Relaxed point defects in Lu2Mo4O15 (P21/c)

Each is one defect in a periodic cell, named by the atoms that it adds and removes. Nearby atoms may have rearranged, and its site needn't be the most stable one. Unless it was free, the lattice is the bulk crystal's, which may come from another functional.

One interstitial Au atom (AuLu8Mo16O60, charge +3), loosely relaxed in r2SCAN:
85
Lattice="-4.0483 0 -10.1052 6.7438 -9.4864 -0.008 -6.7438 -9.4864 0.008" pbc="T T T"
O 2.682 -9.51 -10.041
Mo -6.871 -7.067 -9.993
Mo -0.092 -6.943 -10.004
O -2.59 -13.077 -9.375
O -2.429 -3.278 -9.272
O -6.837 -11.145 -9.098
O -1.149 -5.929 -9.095
O -0.352 -11.24 -8.974
O -7.748 -5.912 -8.994
O -6.074 -8.272 -8.943
O 0.608 -8.136 -8.93
Mo -3.668 -8.568 -8.56
O -3.726 -6.827 -8.592
Mo -3.575 -18.151 -8.459
O -3.56 -16.399 -8.518
O -1.976 -8.917 -8.362
O -4.812 -14.082 -8.265
O -8.665 -9.092 -8.163
O -4.986 -4.449 -7.954
Lu -2.772 -4.938 -7.858
Lu -2.471 -14.631 -7.561
Lu -6.683 -9.751 -7.307
Lu -0.034 -9.678 -7.346
O -4.447 -9.286 -7.169
O 2.22 -9.265 -7.139
O -0.628 -4.221 -7.12
Mo -5.714 -13.372 -6.801
O -0.643 -13.787 -6.696
O -5.715 -11.673 -6.559
Mo 1.029 -13.287 -6.52
O 0.919 -11.561 -6.524
O -3.395 -12.979 -6.342
O -1.73 -10.587 -6.247
O -3.393 -3.454 -6.238
O -2.529 -6.231 -6.075
O -8.237 -10.75 -6.044
O -2.527 -15.997 -5.92
O -0.349 -8.061 -5.919
O -6.951 -8.121 -5.795
Mo -2.659 -11.699 -5.29
O 1.301 -4.858 -5.28
Mo -2.521 -2.333 -5.133
Mo -1.525 -7.161 -4.975
Mo -1.388 -16.768 -4.819
O 1.401 -14.116 -4.831
O -3.841 -10.861 -4.306
O -1.522 -12.471 -4.19
O 3.047 -10.916 -4.198
O -2.547 -8.231 -4.051
O -1.523 -3.267 -4.032
O -2.317 -17.876 -3.858
O -0.652 -6.036 -3.873
O -0.649 -15.487 -3.772
O 1.777 -7.421 -3.595
Mo 1.669 -5.694 -3.594
O -5.07 -7.306 -3.543
O -3.403 -14.685 -3.408
Mo -5.076 -5.608 -3.297
O 0.477 -9.71 -2.969
O -3.42 -5.271 -2.979
O -6.341 -9.685 -2.923
Lu 2.732 -9.301 -2.769
Lu -4.105 -9.231 -2.792
Lu -1.574 -13.838 -2.549
Lu -1.274 -4.558 -2.25
O 0.94 -5.05 -2.15
O -2.125 -9.89 -1.929
O 0.759 -14.39 -1.841
O 4.675 -10.058 -1.75
O -0.483 -12.071 -1.595
Mo -0.471 -10.319 -1.644
O -0.321 -2.666 -1.525
Mo -0.377 -0.925 -1.546
O 2.093 -10.851 -1.19
O -4.714 -10.714 -1.16
O -3.035 -13.07 -1.104
O 3.042 -7.738 -1.139
O -3.956 -7.837 -1
O -2.892 -3.568 -1.003
O -1.617 -6.223 -0.84
O -1.458 -15.393 -0.734
Mo 2.789 -12.04 -0.111
Mo -3.918 -11.917 -0.107
O 0.018 -9.486 -0.065
Au -0.002 -14.236 0

One interstitial Au atom (AuLu8Mo16O60, charge +1), loosely relaxed in r2SCAN:
85
Lattice="-4.0483 0 -10.1052 6.7438 -9.4864 -0.008 -6.7438 -9.4864 0.008" pbc="T T T"
O -3.981 -9.571 -10.057
Mo -6.833 -7.076 -9.951
Mo -0.271 -7.137 -10.015
O -4.057 -0.161 -9.971
O -2.428 -3.322 -9.266
O -2.318 -12.809 -9.219
O -6.898 -11.117 -9.051
O -0.108 -11.025 -9.106
O -1.175 -5.982 -9.074
O -6.043 -8.302 -8.927
O 0.729 -8.171 -8.932
O -7.708 -5.963 -8.913
O -3.613 -16.281 -8.619
O -3.728 -6.859 -8.587
Mo -3.655 -18.101 -8.497
Mo -3.639 -8.596 -8.495
O -8.729 -8.983 -8.23
O -1.941 -8.903 -8.226
O -4.956 -4.437 -8.059
O -4.873 -13.967 -8.012
Lu -2.718 -4.989 -7.836
Lu -2.606 -14.398 -7.715
Lu -6.701 -9.755 -7.293
Lu 0.017 -9.683 -7.335
O -4.461 -9.253 -7.103
O 2.291 -9.177 -7.083
O -0.712 -4.231 -6.981
O -0.667 -13.632 -6.84
Mo -5.784 -13.346 -6.655
Mo 1.026 -13.266 -6.647
O 1.047 -11.53 -6.571
O -5.744 -11.611 -6.51
O -3.336 -12.938 -6.185
O -3.384 -3.497 -6.243
O -1.563 -10.648 -6.107
O -1.585 -1.223 -6.105
O -2.534 -15.856 -6.046
O -2.549 -6.336 -6.049
O -7.042 -8.104 -5.861
O -0.268 -8.04 -5.895
Mo -2.527 -2.351 -5.158
Mo -2.504 -11.76 -5.138
O -5.364 -4.757 -5.051
O 1.316 -4.808 -5.103
Mo -1.486 -16.715 -4.919
Mo -1.483 -7.201 -4.945
O 3.034 -10.979 -4.197
O -3.696 -10.913 -4.165
O -1.47 -3.233 -4.065
O -1.424 -12.622 -4.042
O -2.42 -8.325 -3.988
O 4.294 -8.336 -3.981
O -0.648 -15.545 -3.845
O -0.669 -6.048 -3.847
O -4.956 -7.402 -3.666
O 1.743 -7.422 -3.536
Mo -4.998 -5.687 -3.516
Mo 1.718 -5.684 -3.496
O -3.349 -14.729 -3.29
O -3.351 -5.278 -3.176
O 0.452 -9.797 -2.944
O -6.262 -9.655 -2.894
Lu 2.688 -9.325 -2.774
Lu -4.002 -9.271 -2.732
Lu -1.443 -13.995 -2.327
Lu -1.308 -4.556 -2.262
O 0.866 -14.494 -2.078
O 0.923 -5.039 -2.081
O -2.052 -10.001 -1.779
O 4.714 -10.009 -1.821
O -0.321 -2.656 -1.596
Mo -0.354 -0.922 -1.563
O -0.403 -12.176 -1.472
Mo -0.379 -10.437 -1.546
O 2.062 -10.876 -1.224
O -4.712 -10.755 -1.152
O -1.897 -15.752 -0.995
O -2.978 -13.066 -1.047
O -3.916 -7.861 -0.971
O -2.862 -3.614 -0.989
O 2.694 -8.077 -0.927
O -1.605 -6.226 -0.826
Au 0.65 -15.492 -0.358
Mo 2.914 -11.952 -0.092
Mo -3.911 -11.944 -0.081

One interstitial Au atom (AuLu8Mo16O60, charge -1), loosely relaxed in r2SCAN:
85
Lattice="-4.0483 0 -10.1052 6.7438 -9.4864 -0.008 -6.7438 -9.4864 0.008" pbc="T T T"
O -4.026 -0.064 -10.06
Mo -6.936 -7.095 -10.001
Mo -0.104 -7.022 -9.991
O -2.353 -13.021 -9.363
O -2.546 -3.444 -9.373
Au -4.285 -11.196 -8.995
O -0.179 -11.16 -9.022
O -6.094 -8.309 -9.009
O -1.094 -5.932 -9.039
O -7.153 -11.184 -8.94
O 0.687 -8.224 -8.926
O -7.814 -6.017 -8.939
O -3.686 -16.343 -8.582
Mo -3.664 -8.578 -8.589
O -3.712 -6.807 -8.637
Mo -3.649 -18.086 -8.489
O -1.975 -8.938 -8.278
O -8.719 -8.952 -8.189
O -4.954 -13.974 -8.004
O -4.983 -4.452 -8.012
Lu -2.692 -14.509 -7.785
Lu -2.749 -5.015 -7.84
Lu -6.631 -9.705 -7.328
Lu -0.028 -9.696 -7.344
O 2.24 -9.238 -7.113
O -4.513 -8.967 -7.06
O -0.739 -13.681 -6.882
O -0.729 -4.227 -6.896
Mo -5.799 -13.344 -6.602
Mo 0.942 -13.297 -6.621
O -5.742 -11.604 -6.479
O 0.971 -11.56 -6.517
O -3.36 -12.936 -6.267
O -3.354 -3.444 -6.262
O -8.279 -10.675 -6.073
O -1.585 -10.655 -6.07
O -2.575 -15.818 -5.996
O -2.575 -6.314 -6.031
O -7.067 -8.062 -5.876
O -0.306 -8.032 -5.919
Mo -2.522 -11.813 -5.152
Mo -2.504 -2.314 -5.164
O 1.349 -14.228 -5.051
O 1.369 -4.779 -5.047
Mo -1.495 -16.689 -4.902
Mo -1.511 -7.2 -4.947
O 3.061 -10.934 -4.195
O -1.462 -12.736 -4.103
O -3.698 -10.983 -4.139
O -1.447 -3.208 -4.068
O -2.445 -8.339 -4.003
O 4.303 -8.329 -3.967
O -0.673 -6.057 -3.86
O -0.653 -15.538 -3.821
O -4.988 -7.398 -3.554
O 1.742 -7.415 -3.573
Mo -4.994 -5.661 -3.46
Mo 1.769 -5.683 -3.452
O -3.306 -14.767 -3.16
O -3.316 -5.257 -3.213
O -6.277 -9.724 -2.955
O 0.48 -9.77 -2.915
Lu -4.016 -9.281 -2.741
Lu 2.676 -9.295 -2.743
Lu -1.315 -4.553 -2.289
Lu -1.295 -13.953 -2.235
O 0.935 -14.5 -2.064
O 0.913 -5.045 -2.068
O 4.709 -10.022 -1.829
O -2.08 -9.898 -1.701
O -0.407 -12.069 -1.606
Mo -0.357 -0.922 -1.58
Mo -0.384 -10.279 -1.458
O -0.339 -2.664 -1.549
O -4.728 -10.808 -1.201
O 2.079 -10.805 -1.159
O 2.96 -7.851 -1.075
O -2.864 -3.54 -1.067
O -2.928 -13.075 -0.983
O -4.027 -7.894 -0.983
O -1.742 -6.186 -0.869
O -1.582 -15.604 -0.767
O 0.207 -8.773 -0.402
Mo -3.999 -12.008 -0.092
Mo 2.866 -11.994 -0.101

One interstitial Au atom (AuLu8Mo16O60, atomic moments summing to 0.7 μB), loosely relaxed in r2SCAN:
85
Lattice="-4.0483 0 -10.1052 6.7438 -9.4864 -0.008 -6.7438 -9.4864 0.008" pbc="T T T"
O -4.037 -9.533 -10.082
Mo -0.184 -7.077 -10.013
Mo -6.876 -7.027 -9.99
O -2.452 -12.837 -9.304
O -2.44 -3.373 -9.288
O -6.903 -11.12 -9.061
O -1.113 -15.419 -9.041
O -0.205 -11.13 -9.031
O 0.656 -8.266 -8.977
O -1.105 -5.965 -9.019
Au -4.333 -1.88 -9.008
O -6.072 -8.22 -8.925
Mo -3.68 -18.056 -8.605
O -3.694 -16.311 -8.574
O -3.687 -6.858 -8.596
Mo -3.662 -8.598 -8.503
O -8.747 -8.977 -8.318
O -1.982 -8.969 -8.226
O -4.961 -13.945 -8.022
O -4.961 -4.507 -7.997
Lu -2.725 -14.458 -7.824
Lu -2.697 -5.017 -7.793
Lu -6.769 -9.691 -7.335
Lu 0.038 -9.691 -7.314
O -4.511 -9.23 -7.115
O 2.233 -9.133 -7.143
O -0.73 -13.706 -6.885
O -0.731 -4.213 -6.906
Mo -5.797 -13.305 -6.629
Mo 0.945 -13.342 -6.603
O -5.782 -11.568 -6.54
O 0.988 -11.598 -6.516
O -3.361 -12.924 -6.254
O -3.367 -3.46 -6.26
O -8.346 -10.657 -6.092
O -1.557 -10.665 -6.074
O -2.585 -15.777 -6.032
O -2.589 -6.331 -6.02
O -7.076 -8.025 -5.925
O -0.315 -8.031 -5.896
Mo -2.52 -11.797 -5.152
Mo -2.539 -2.312 -5.161
O -5.398 -14.22 -5.047
O -5.394 -4.758 -5.021
Mo -1.522 -16.668 -4.95
Mo -1.507 -7.188 -4.92
O 3.013 -10.954 -4.191
O -3.708 -10.939 -4.183
O -1.466 -12.685 -4.051
O -1.479 -3.196 -4.072
O -2.445 -8.325 -3.981
O 4.277 -8.322 -4.026
O -0.682 -15.536 -3.852
O -0.679 -6.031 -3.842
O -5.028 -7.416 -3.557
O 1.722 -7.39 -3.565
Mo 1.741 -5.653 -3.472
Mo -4.999 -5.682 -3.436
O -3.325 -14.754 -3.199
O -3.325 -5.288 -3.168
O -6.278 -9.818 -2.997
O 0.449 -9.749 -2.968
Lu -4.055 -9.278 -2.761
Lu 2.697 -9.272 -2.783
Lu -1.332 -14.032 -2.279
Lu -1.32 -4.497 -2.262
O 0.899 -14.532 -2.054
O 0.913 -5.003 -2.076
O -2.062 -10.026 -1.831
O 4.679 -9.959 -1.817
Mo -0.384 -10.411 -1.581
Mo -0.377 -0.832 -1.555
O -0.361 -12.151 -1.513
O -0.384 -2.616 -1.528
O -4.69 -10.772 -1.16
O 2.036 -10.788 -1.202
O -3.835 -7.865 -1.052
O -2.928 -13.051 -1.043
O 2.773 -7.911 -1.011
O -2.939 -3.576 -1.024
O -1.709 -15.675 -0.855
O -1.618 -6.13 -0.792
O 0.137 -18.397 -0.368
Mo -3.894 -11.954 -0.097
Mo 2.813 -11.96 -0.108

One interstitial Au atom (AuLu8Mo16O60, charge +2, atomic moments summing to 0.9 μB), loosely relaxed in r2SCAN:
85
Lattice="-4.0483 0 -10.1052 6.7438 -9.4864 -0.008 -6.7438 -9.4864 0.008" pbc="T T T"
Mo -6.921 -7.047 -10.034
Mo -0.09 -7.039 -9.985
O -4.045 -0.08 -9.995
O -1.382 -15.378 -9.319
O -2.333 -12.774 -9.185
O -2.357 -3.285 -9.235
O -0.062 -11.072 -9.096
O -6.862 -11.024 -9.089
O -1.066 -5.925 -9.088
O 0.677 -8.192 -8.882
O -6.183 -8.088 -8.827
O -3.646 -6.846 -8.632
O -3.717 -16.333 -8.502
Mo -3.621 -8.583 -8.542
Mo -3.667 -18.165 -8.438
O -1.946 -8.99 -8.3
O -8.739 -9.001 -8.183
O -4.919 -4.454 -8.078
O -4.9 -13.978 -7.984
Lu -2.692 -4.97 -7.836
Lu -2.657 -14.389 -7.671
Lu -6.703 -9.741 -7.275
Lu -0.028 -9.734 -7.311
O -4.486 -9.223 -7.167
O 2.258 -9.32 -7.074
O -0.648 -13.799 -6.908
O -0.716 -4.224 -6.928
Mo 1.022 -13.339 -6.66
Mo -5.789 -13.343 -6.613
O -5.739 -11.608 -6.504
O 0.948 -11.612 -6.54
O -3.4 -3.478 -6.25
O -3.338 -12.954 -6.177
O -1.631 -10.627 -6.103
O -2.542 -6.33 -6.069
O -1.573 -1.223 -6.092
O -2.543 -15.856 -6.021
O -0.277 -8.049 -5.915
O -7.037 -8.085 -5.841
Mo -2.54 -2.341 -5.157
Mo -2.522 -11.771 -5.134
O -5.353 -4.797 -5.052
Mo -1.492 -7.21 -4.96
O 1.339 -4.785 -5.047
Mo -1.476 -16.699 -4.897
O -3.765 -10.999 -4.173
O 3.033 -10.954 -4.192
O -1.398 -12.61 -4.066
O -1.494 -3.237 -4.063
O -2.454 -8.354 -4.045
O 4.322 -8.329 -3.955
O -0.633 -15.52 -3.827
O -0.693 -6.069 -3.842
O -4.989 -7.436 -3.653
O 1.734 -7.427 -3.529
Mo -5.012 -5.723 -3.508
Mo 1.734 -5.691 -3.456
O -3.325 -14.769 -3.19
O -3.363 -5.333 -3.171
O 0.475 -9.803 -2.971
O -6.288 -9.703 -2.921
Lu -4.02 -9.338 -2.813
Lu 2.709 -9.312 -2.764
Lu -1.408 -13.941 -2.344
Lu -1.329 -4.546 -2.279
O 0.899 -5.059 -2.062
O 0.894 -14.564 -2.016
O -2.053 -10.099 -1.894
O 4.716 -10.033 -1.803
Mo -0.373 -10.433 -1.585
O -0.328 -2.674 -1.564
Mo -0.352 -0.941 -1.561
O -0.321 -12.175 -1.476
O -4.72 -10.771 -1.169
O 2.045 -10.746 -1.126
O -3.819 -7.989 -1.064
O -2.926 -13.063 -1.018
O 2.948 -7.867 -1.029
O -2.937 -3.573 -1.045
O -1.467 -15.649 -0.81
O -1.637 -6.201 -0.814
Au 0.643 -15.54 -0.252
Mo -3.868 -11.912 -0.083
Mo 2.893 -11.922 -0.076
O -0.062 -9.439 -0.016

One interstitial Cu atom (CuLu8Mo16O60, charge +1), loosely relaxed in r2SCAN:
85
Lattice="-4.0483 0 -10.1052 6.7438 -9.4864 -0.008 -6.7438 -9.4864 0.008" pbc="T T T"
O -4.068 -9.442 -10.092
Mo -6.923 -7.024 -9.99
Mo -0.136 -7.027 -9.998
Cu -4.505 -3.371 -9.699
O -2.439 -3.315 -9.259
O -2.385 -12.733 -9.236
O -1.159 -15.391 -9.075
O -6.899 -11.052 -9.056
O -0.034 -11.124 -9.096
O -1.076 -5.897 -9.04
O -6.091 -8.154 -8.887
O 0.672 -8.207 -8.924
O -3.676 -6.794 -8.577
Mo -3.679 -18.032 -8.536
O -3.725 -16.297 -8.503
Mo -3.657 -8.54 -8.508
O -8.745 -8.932 -8.277
O -1.978 -8.948 -8.265
O -4.893 -4.299 -8.132
O -4.945 -13.891 -8.027
Lu -2.717 -14.409 -7.823
Lu -2.621 -4.99 -7.751
Lu -6.739 -9.662 -7.308
Lu -0.011 -9.703 -7.335
O 2.242 -9.306 -7.202
O -4.493 -9.186 -7.12
O -0.674 -13.665 -6.958
O -0.703 -4.176 -6.874
Mo -5.762 -13.27 -6.615
Mo 0.984 -13.273 -6.636
O -5.757 -11.534 -6.516
O 0.949 -11.564 -6.399
O -3.36 -12.932 -6.224
O -3.369 -3.462 -6.209
O -1.602 -10.655 -6.102
O -8.353 -10.644 -6.109
O -2.546 -15.739 -6.039
O -2.556 -6.37 -6.046
O -0.285 -8.071 -5.879
O -7.07 -8.02 -5.882
Mo -2.527 -11.784 -5.138
O -5.401 -4.824 -5.133
Mo -2.538 -2.273 -5.147
O -5.385 -14.207 -5.038
Mo -1.513 -16.634 -4.934
Mo -1.494 -7.222 -4.928
O -3.725 -10.944 -4.168
O 3.013 -10.892 -4.21
O -1.448 -12.65 -4.045
O -2.453 -8.336 -3.98
O 4.262 -8.267 -4.008
O -1.458 -3.087 -4.009
O -0.693 -6.036 -3.863
O -0.666 -15.499 -3.839
O -5.053 -7.423 -3.518
O 1.703 -7.347 -3.531
Mo -5.035 -5.683 -3.49
Mo 1.737 -5.609 -3.449
O -3.35 -5.288 -3.265
O -3.332 -14.715 -3.154
O -6.304 -9.855 -3.001
O 0.442 -9.735 -2.954
Lu -4.045 -9.285 -2.755
Lu 2.67 -9.228 -2.78
Lu -1.319 -13.99 -2.259
Lu -1.402 -4.543 -2.338
O 0.923 -14.479 -2.102
O 0.858 -4.938 -2.09
O 4.675 -10.004 -1.873
O -2.078 -10.033 -1.823
Mo -0.391 -10.383 -1.562
Mo -0.399 -0.885 -1.583
O -0.339 -12.12 -1.467
O -0.436 -2.674 -1.294
O -4.731 -10.797 -1.162
O 3.745 -13.047 -1.09
O 2.05 -10.706 -1.145
O -2.91 -13.036 -1.005
O -3.899 -7.915 -1.004
O 2.853 -7.87 -1.016
O -1.626 -15.652 -0.826
O -1.679 -6.13 -0.823
O 0.025 -18.801 -0.126
Mo -3.876 -11.924 -0.077
Mo 2.86 -11.902 -0.102

One interstitial Cu atom (CuLu8Mo16O60, charge +3), loosely relaxed in r2SCAN:
85
Lattice="-4.0483 0 -10.1052 6.7438 -9.4864 -0.008 -6.7438 -9.4864 0.008" pbc="T T T"
O -3.913 -9.602 -10.043
Mo -6.96 -7.125 -10.035
Mo -0.198 -7.089 -10.026
Cu -4.632 -3.428 -9.843
O -2.839 -3.353 -9.38
O -2.324 -12.801 -9.297
O -1.174 -5.914 -9.148
O -7.173 -11.204 -9.046
O -0.236 -10.902 -9.014
O -6.092 -8.318 -9.01
O -7.824 -5.965 -9.04
O 0.695 -8.177 -8.915
O -3.796 -6.802 -8.598
Mo -3.7 -18.017 -8.514
O -3.701 -16.29 -8.539
Mo -3.679 -8.546 -8.488
O -8.774 -8.943 -8.275
O -1.991 -8.812 -8.151
O -4.91 -4.273 -8.237
O -4.909 -13.929 -8.054
Lu -2.683 -14.439 -7.811
Lu -2.655 -5.056 -7.781
Lu -6.766 -9.694 -7.337
Lu -0.022 -9.576 -7.24
O -4.527 -9.192 -7.115
O 2.245 -9.224 -7.136
O -0.624 -13.616 -6.991
O -0.723 -4.226 -6.978
Mo -5.781 -13.315 -6.678
Mo 1.02 -13.222 -6.655
O -5.776 -11.578 -6.607
O 0.977 -11.518 -6.481
O -3.322 -12.914 -6.254
O -3.395 -3.489 -6.277
O -2.51 -15.764 -6.055
O -1.618 -1.2 -6.139
O -1.56 -10.621 -6.043
O -2.661 -6.347 -6.038
O -7.068 -8.075 -5.882
O -0.249 -7.908 -5.915
Mo -2.552 -2.312 -5.184
O -5.402 -14.233 -5.088
O 1.314 -14.166 -5.108
Mo -2.545 -11.758 -5.136
Mo -1.529 -7.177 -4.973
Mo -1.489 -16.656 -4.936
O 2.993 -10.905 -4.29
O -3.766 -10.909 -4.199
O -1.509 -12.63 -4.008
O -2.405 -8.349 -4.029
O 4.27 -8.264 -3.995
O -1.481 -3.085 -3.999
O -0.636 -15.493 -3.864
O -0.735 -6.001 -3.906
O 1.68 -7.383 -3.56
O -4.951 -7.286 -3.539
Mo 1.724 -5.645 -3.501
Mo -5.079 -5.561 -3.448
O -3.35 -14.752 -3.201
O -3.433 -5.033 -3.135
O -6.297 -9.671 -2.995
O 0.485 -9.826 -2.844
Lu 2.67 -9.27 -2.827
Lu -4.014 -9.206 -2.819
Lu -1.377 -4.604 -2.391
Lu -1.39 -14.011 -2.269
O 0.851 -4.989 -2.12
O 0.828 -14.467 -2.045
O 4.725 -10.026 -1.917
O -2.117 -9.9 -1.775
Mo -0.358 -0.833 -1.629
Mo -0.473 -10.394 -1.501
O -0.496 -12.127 -1.388
O 2.362 -11.115 -1.353
O -0.276 -2.694 -1.367
O -4.692 -10.815 -1.283
O -3.069 -13.115 -0.981
O 2.823 -8.055 -0.98
O -4.065 -7.952 -0.969
O -1.764 -6.291 -0.978
O -1.732 -15.73 -0.907
O -2.311 -3.679 -0.427
Mo -4.081 -12.002 -0.143
O -6.743 -9.456 -0.073
Mo 3.019 -11.991 -0.007

One interstitial Cu atom (CuLu8Mo16O60, charge -1), loosely relaxed in r2SCAN:
85
Lattice="-4.0483 0 -10.1052 6.7438 -9.4864 -0.008 -6.7438 -9.4864 0.008" pbc="T T T"
O -3.994 -9.543 -10.075
Mo -6.932 -7.093 -10.008
Mo -0.178 -7.067 -10.01
Cu -5.931 -4.343 -9.505
O -2.468 -3.312 -9.288
O -2.414 -12.714 -9.189
O -6.943 -11.078 -9.091
O -0.229 -10.914 -9.098
O -1.127 -5.911 -9.103
O -7.809 -5.899 -9.043
O -6.088 -8.241 -8.947
O 0.676 -8.158 -8.885
O -3.684 -6.833 -8.676
O -3.631 -16.295 -8.632
Mo -3.659 -18.043 -8.534
Mo -3.653 -8.574 -8.508
O -8.705 -8.936 -8.258
O -1.967 -8.902 -8.169
O -4.93 -13.978 -8.027
O -4.965 -4.61 -7.977
Lu -2.677 -14.435 -7.786
Lu -2.705 -4.982 -7.847
Lu -6.755 -9.71 -7.331
Lu 0.012 -9.656 -7.284
O -4.52 -9.219 -7.126
O 2.263 -9.235 -7.146
O -0.735 -4.216 -6.957
O -0.725 -13.665 -6.867
Mo -5.792 -13.318 -6.652
Mo 0.984 -13.26 -6.542
O -5.795 -11.574 -6.541
O 0.923 -11.517 -6.471
O -3.426 -3.426 -6.327
O -3.385 -12.931 -6.236
O -8.365 -10.651 -6.117
O -1.601 -10.642 -6.071
O -2.589 -6.304 -6.065
O -2.553 -15.788 -6.036
O -7.053 -8.044 -5.9
O -0.292 -7.992 -5.901
Mo -2.59 -2.293 -5.208
Mo -2.544 -11.79 -5.148
O 1.319 -4.757 -5.074
Mo -1.531 -7.18 -4.959
Mo -1.493 -16.67 -4.935
O 1.341 -14.115 -4.936
O -3.747 -10.942 -4.186
O 2.979 -10.922 -4.235
O -1.536 -3.188 -4.114
O -1.492 -12.659 -4.033
O -2.466 -8.34 -4.049
O 4.282 -8.312 -4.023
O -0.707 -6.05 -3.853
O -0.666 -15.537 -3.826
O -4.983 -7.379 -3.592
O 1.735 -7.392 -3.576
Mo 1.735 -5.649 -3.487
Mo -5.044 -5.635 -3.397
O -3.327 -14.742 -3.196
O -3.336 -5.237 -3.098
O -6.31 -9.693 -2.979
O 0.447 -9.707 -2.949
Lu -4.079 -9.256 -2.805
Lu 2.69 -9.265 -2.795
Lu -1.357 -4.521 -2.366
Lu -1.354 -14.01 -2.26
O 0.879 -4.984 -2.107
O 0.86 -14.464 -2
O 4.654 -10.009 -1.888
O -2.09 -9.936 -1.838
Mo -0.415 -10.376 -1.574
Mo -0.396 -0.899 -1.604
O -0.442 -12.118 -1.476
O -0.411 -2.653 -1.529
O 2.052 -10.874 -1.281
O -4.728 -10.797 -1.228
O -2.968 -13.082 -1.017
O 2.805 -7.982 -0.976
O -3.964 -7.918 -1.011
O -1.693 -15.715 -0.887
O -2.839 -3.64 -0.851
O -1.676 -6.174 -0.83
Mo -3.938 -11.945 -0.111
Mo 2.83 -11.895 -0.062
O 6.732 -9.488 -0.014

One interstitial Cu atom (CuLu8Mo16O60, atomic moments summing to 0.9 μB), loosely relaxed in r2SCAN:
85
Lattice="-4.0483 0 -10.1052 6.7438 -9.4864 -0.008 -6.7438 -9.4864 0.008" pbc="T T T"
O -4.07 -9.441 -10.092
Mo -6.915 -7.03 -9.997
Mo -0.139 -7.021 -9.992
Cu -4.519 -3.391 -9.683
O -2.431 -3.314 -9.258
O -2.409 -12.736 -9.236
O -1.138 -15.38 -9.094
O -0.068 -11.123 -9.084
O -6.896 -11.044 -9.074
O -1.082 -5.885 -9.042
O 0.656 -8.186 -8.902
O -6.075 -8.149 -8.888
O -3.691 -16.284 -8.554
O -3.663 -6.802 -8.575
Mo -3.669 -18.035 -8.541
Mo -3.657 -8.547 -8.504
O -1.981 -8.962 -8.254
O -8.711 -8.916 -8.252
O -4.889 -4.343 -8.132
O -4.946 -13.899 -8.024
Lu -2.704 -14.427 -7.828
Lu -2.632 -4.983 -7.752
Lu -6.762 -9.653 -7.323
Lu 0.011 -9.714 -7.326
O 2.24 -9.332 -7.211
O -4.498 -9.192 -7.119
O -0.69 -13.68 -6.974
O -0.702 -4.182 -6.873
Mo -5.761 -13.272 -6.615
Mo 0.977 -13.279 -6.643
O -5.765 -11.535 -6.526
O 0.94 -11.563 -6.388
O -3.363 -12.931 -6.23
O -3.362 -3.443 -6.228
O -8.344 -10.634 -6.091
O -1.607 -10.646 -6.092
O -2.542 -15.742 -6.033
O -2.552 -6.36 -6.043
O -0.287 -8.068 -5.876
O -7.052 -8.013 -5.882
Mo -2.531 -11.785 -5.14
O -5.388 -4.814 -5.132
Mo -2.543 -2.266 -5.147
O -5.383 -14.209 -5.036
Mo -1.504 -16.641 -4.933
Mo -1.492 -7.215 -4.922
O -3.73 -10.944 -4.172
O 2.992 -10.896 -4.22
O -1.454 -12.652 -4.044
O -2.449 -8.337 -3.984
O 4.264 -8.276 -4.02
O -1.467 -3.092 -4.011
O -0.684 -6.036 -3.855
O -0.666 -15.51 -3.829
O -5.027 -7.407 -3.547
O 1.716 -7.353 -3.521
Mo -5.024 -5.663 -3.495
Mo 1.739 -5.615 -3.446
O -3.33 -5.271 -3.25
O -3.33 -14.714 -3.153
O -6.305 -9.755 -2.982
O 0.446 -9.73 -2.958
Lu -4.074 -9.274 -2.763
Lu 2.699 -9.245 -2.762
Lu -1.308 -13.994 -2.26
Lu -1.406 -4.525 -2.321
O 0.925 -14.437 -2.111
O 0.864 -4.944 -2.085
O 4.638 -10.032 -1.887
O -2.076 -10.016 -1.834
Mo -0.392 -10.375 -1.567
Mo -0.399 -0.885 -1.584
O -0.356 -12.112 -1.468
O -0.46 -2.691 -1.271
O -4.723 -10.824 -1.193
O 3.726 -13.059 -1.07
O 2.023 -10.714 -1.146
O -2.903 -13.048 -1.004
O -3.896 -7.922 -1.007
O 2.845 -7.868 -1.002
O -1.628 -15.651 -0.826
O -1.669 -6.149 -0.838
O 0.034 -18.835 -0.092
Mo -3.874 -11.929 -0.086
Mo 2.841 -11.904 -0.099
